Relaxed surfaces of TaVGeC (P-3m1)

Miller indices refer to the conventional cell with roughly a = 3.1 Å, c = 12.5 Å. A slab's termination, or an adsorbate's site, needn't be the most stable one. Unless it was free, the lattice is the bulk crystal's, which may come from another functional.

A (0001) slab (2 C, 2 Ge, 2 Ta and 2 V atoms), relaxed in RPBE with the first 5 atoms held:
8
Lattice="3.1462 0 0 -1.5731 2.7247 0 0 0 25.5079" pbc="T T F"
V 0 1.816 6.266
C 0 0 7.178
V 1.573 0.908 8.232
Ge 0 1.816 10.165
Ta 1.573 0.908 12.268
C 0 0 13.51
Ta 0 1.816 14.722
Ge 1.573 0.908 17.04

A (0001) slab with H added as an adsorbate (6 C, 6 Ge, 1 H, 6 Ta and 6 V atoms), relaxed in RPBE with the first 15 atoms held:
25
Lattice="0 5.4495 0 -4.7194 2.7247 0 0 0 25.5079" pbc="T T F"
Ge -1.573 0.908 5.982
Ge -3.146 3.633 5.982
Ge 0 3.633 5.982
Ta -3.146 1.816 8.3
Ta 0 1.816 8.3
Ta -1.573 4.541 8.3
C 0 0 9.521
C -1.573 2.725 9.521
C -3.146 5.449 9.521
Ta -1.573 0.908 10.74
Ta -3.146 3.633 10.74
Ta 0 3.633 10.74
Ge -3.146 1.816 12.843
Ge 0 1.816 12.843
Ge -1.573 4.541 12.843
V 0 3.633 14.741
V -1.573 0.908 14.826
V -3.146 3.633 14.826
C 0 0.031 15.829
C -1.599 2.71 15.829
C -3.12 5.435 15.829
V 0 1.91 16.753
V -1.492 4.495 16.753
V -3.227 7.22 16.753
H 0 3.633 17.773

A (0001) slab with H added as an adsorbate (6 C, 6 Ge, 1 H, 6 Ta and 6 V atoms), relaxed in RPBE with the first 15 atoms held:
25
Lattice="0 5.4495 0 -4.7194 2.7247 0 0 0 25.5079" pbc="T T F"
Ge -1.573 0.908 5.982
Ge -3.146 3.633 5.982
Ge 0 3.633 5.982
Ta -3.146 1.816 8.3
Ta 0 1.816 8.3
Ta -1.573 4.541 8.3
C 0 0 9.521
C -1.573 2.725 9.521
C -3.146 5.449 9.521
Ta -1.573 0.908 10.74
Ta -3.146 3.633 10.74
Ta 0 3.633 10.74
Ge -3.146 1.816 12.843
Ge 0 1.816 12.843
Ge -1.573 4.541 12.843
V -1.614 0.932 14.793
V 0 3.585 14.793
V -3.105 3.657 14.793
C 0 0 15.662
C -1.573 2.725 15.9
C -3.146 5.449 15.9
V 0 1.698 16.758
V -3.248 1.876 16.758
V -1.471 4.6 16.758
H 0 0 17.925

A (0001) slab with N added as an adsorbate (6 C, 6 Ge, 1 N, 6 Ta and 6 V atoms), relaxed in RPBE with the first 15 atoms held:
25
Lattice="0 5.4495 0 -4.7194 2.7247 0 0 0 25.5079" pbc="T T F"
Ge -1.573 0.908 5.982
Ge -3.146 3.633 5.982
Ge 0 3.633 5.982
Ta -3.146 1.816 8.3
Ta 0 1.816 8.3
Ta -1.573 4.541 8.3
C 0 0 9.521
C -1.573 2.725 9.521
C -3.146 5.449 9.521
Ta -1.573 0.908 10.74
Ta -3.146 3.633 10.74
Ta 0 3.633 10.74
Ge -3.146 1.816 12.843
Ge 0 1.816 12.843
Ge -1.573 4.541 12.843
V -1.573 0.908 14.698
V -3.142 3.632 14.851
V -4.716 6.355 14.851
C -4.658 2.689 15.837
C -1.57 2.79 15.839
C -3.201 5.414 15.839
V -2.926 1.689 16.815
V -0.217 1.687 16.814
V -1.57 4.793 16.814
N -1.57 0.907 17.899
